Relaxed crystal structures

LaPr3Al4O12 (R32), relaxed in r2SCAN:
{"group": "R32", "cell": {"a": 5.357, "c": 26.05}, "sites": [["La", "3a", 0, 0, 0], ["Pr", "3b", 0, 0, 0.5], ["Pr", "6c", 0, 0, 0.2498], ["Al", "6c", 0, 0, 0.1251], ["Al", "6c", 0, 0, 0.3751], ["O", "9d", 0.4637, 0, 0], ["O", "9e", 0.4595, 0, 0.5], ["O", "18f", 0.0009, 0.5405, 0.2497]]}
